Relaxed surfaces of CW2Fe6 (Pmmm)

Miller indices refer to the conventional cell with roughly a = 5.9 Å, b = 6.2 Å, c = 3.0 Å. A slab's termination, or an adsorbate's site, needn't be the most stable one. Unless it was free, the lattice is the bulk crystal's, which may come from another functional.

A (010) slab (2 C, 12 Fe and 4 W atoms, net moment 30.4 μB), relaxed in r2SCAN with the first 8 atoms held:
18
Lattice="2.9568 0 0 0 5.9114 0 0 0 25.5233" pbc="T T F"
Fe 1.478 1.583 10.469
Fe 1.478 4.329 10.469
Fe 0 0 11.663
Fe 0 2.956 11.955
C 0 0 13.568
W 1.478 1.476 13.568
W 1.478 4.436 13.568
Fe 0 2.956 15.18
C 0 0 7.125
W 1.478 1.439 7.561
W 1.478 4.472 7.561
Fe 0 2.956 9.026
Fe 0 0 9.185
Fe 0 0 15.475
Fe 1.478 1.544 16.674
Fe 1.478 4.367 16.674
Fe 0 0 17.948
Fe 0 2.956 17.996

A (010) slab (4 C, 24 Fe and 8 W atoms, net moment 60.8 μB), relaxed in r2SCAN with the first 14 atoms held:
36
Lattice="2.9568 0 0 0 11.8229 0 0 0 27.1357" pbc="T T F"
C 0 0 11.955
W 1.478 1.476 11.955
W 1.478 4.436 11.955
C 0 5.911 11.955
W 1.478 7.387 11.955
W 1.478 10.347 11.955
Fe 0 2.956 13.568
Fe 0 8.867 13.568
Fe 0 0 13.861
Fe 0 5.911 13.861
Fe 1.478 1.583 15.054
Fe 1.478 4.329 15.054
Fe 1.478 7.494 15.054
Fe 1.478 10.24 15.054
Fe 0 2.956 7.507
Fe 0 0.205 7.595
Fe 0 5.706 7.595
Fe 1.478 7.461 8.839
Fe 1.478 10.274 8.839
Fe 1.478 1.584 8.914
Fe 1.478 4.327 8.914
Fe 0 5.936 10.034
Fe 0 11.799 10.034
Fe 0 8.867 10.315
Fe 0 2.956 10.394
Fe 0 0.02 16.31
Fe 0 5.891 16.31
Fe 0 2.956 16.445
Fe 0 8.867 16.522
W 1.478 1.491 17.942
W 1.478 4.421 17.942
W 1.478 7.287 18.056
W 1.478 10.447 18.056
C 0 0.101 18.378
C 0 5.81 18.378
Fe 0 8.867 19.447

A (120) slab (4 C, 24 Fe and 8 W atoms, net moment 61.1 μB), relaxed in r2SCAN:
36
Lattice="2.9568 0 0 0 13.3489 0 0 0 25.0884" pbc="T T F"
Fe 0 12.664 7.4
Fe 1.478 10.563 7.781
W 1.478 3.935 7.965
C 0 5.358 8.156
Fe 0 1.811 8.481
Fe 0 8.601 8.472
W 1.478 6.502 9.124
Fe 1.478 13.292 9.197
Fe 0 11.346 9.479
Fe 0 4.415 10.035
Fe 1.478 2.434 10.429
W 1.478 9.149 10.528
Fe 0 0.516 11.13
Fe 0 7.096 11.237
C 0 10.472 11.185
W 1.478 11.793 11.832
Fe 1.478 5.196 11.877
Fe 0 3.235 12.209
Fe 0 9.594 12.88
Fe 1.478 7.633 13.211
W 1.478 1.037 13.256
C 0 2.357 13.903
Fe 0 5.733 13.851
Fe 0 12.313 13.959
W 1.478 3.68 14.56
Fe 1.478 10.395 14.659
Fe 0 8.415 15.053
Fe 0 1.483 15.609
Fe 1.478 12.886 15.892
W 1.478 6.327 15.964
Fe 0 4.229 16.616
Fe 0 11.019 16.608
C 0 7.471 16.932
W 1.478 8.894 17.124
Fe 1.478 2.266 17.308
Fe 0 0.165 17.688

A (201) slab (5 C, 30 Fe and 10 W atoms, net moment 73.1 μB), relaxed in r2SCAN:
45
Lattice="6.1979 0 0 0 8.3616 0 0 0 23.2497" pbc="T T F"
C 0 4.202 7.173
Fe 3.099 6.405 7.408
Fe 1.563 0.046 7.473
Fe 4.635 0.046 7.473
Fe 1.896 4.199 7.522
Fe 4.302 4.199 7.522
W 0 6.235 7.523
Fe 3.099 2.035 7.555
W 0 2.168 7.572
W 0 0.028 9.545
Fe 3.099 0.086 9.464
Fe 1.621 2.099 9.536
Fe 4.577 2.099 9.536
W 0 4.166 9.495
C 0 6.281 9.523
Fe 1.911 6.275 9.529
Fe 4.287 6.275 9.529
Fe 3.099 4.111 9.634
C 0 0.003 11.625
Fe 1.902 0.003 11.625
Fe 4.296 0.003 11.625
W 0 2.103 11.636
Fe 3.099 2.173 11.564
Fe 1.595 4.184 11.625
Fe 4.603 4.184 11.625
W 0 6.265 11.614
Fe 3.099 6.195 11.686
Fe 3.099 4.257 13.616
C 0 2.087 13.726
Fe 1.911 2.093 13.721
Fe 4.287 2.093 13.721
Fe 1.621 6.269 13.714
Fe 4.577 6.269 13.714
W 0 8.339 13.704
W 0 4.202 13.755
Fe 3.099 8.282 13.785
W 0 2.133 15.726
Fe 1.896 4.169 15.728
Fe 4.302 4.169 15.728
W 0 6.2 15.677
Fe 3.099 6.333 15.695
Fe 3.099 1.963 15.842
Fe 1.563 8.321 15.777
Fe 4.635 8.321 15.777
C 0 4.166 16.077

A (110) slab (3 C, 18 Fe and 6 W atoms, net moment 44.9 μB), relaxed in r2SCAN:
27
Lattice="2.9568 0 0 0 8.565 0 0 0 25.9254" pbc="T T F"
Fe 0 5.468 7.223
Fe 0 0.778 7.712
W 1.478 2.948 7.784
Fe 1.478 7.327 7.787
C 0 4.109 8.592
Fe 1.478 0.742 9.702
W 1.478 5.097 9.729
Fe 0 7.27 9.749
Fe 0 2.755 10.01
Fe 0 0.966 11.637
Fe 0 4.946 11.929
W 1.478 7.119 11.917
Fe 1.478 2.931 11.975
C 0 8.16 12.963
Fe 1.478 4.824 13.95
W 1.478 0.636 14.008
Fe 0 2.809 13.996
Fe 0 6.789 14.289
Fe 0 5 15.915
Fe 0 0.485 16.177
W 1.478 2.658 16.196
Fe 1.478 7.013 16.223
C 0 3.646 17.334
Fe 1.478 0.428 18.138
W 1.478 4.807 18.142
Fe 0 6.977 18.213
Fe 0 2.287 18.702
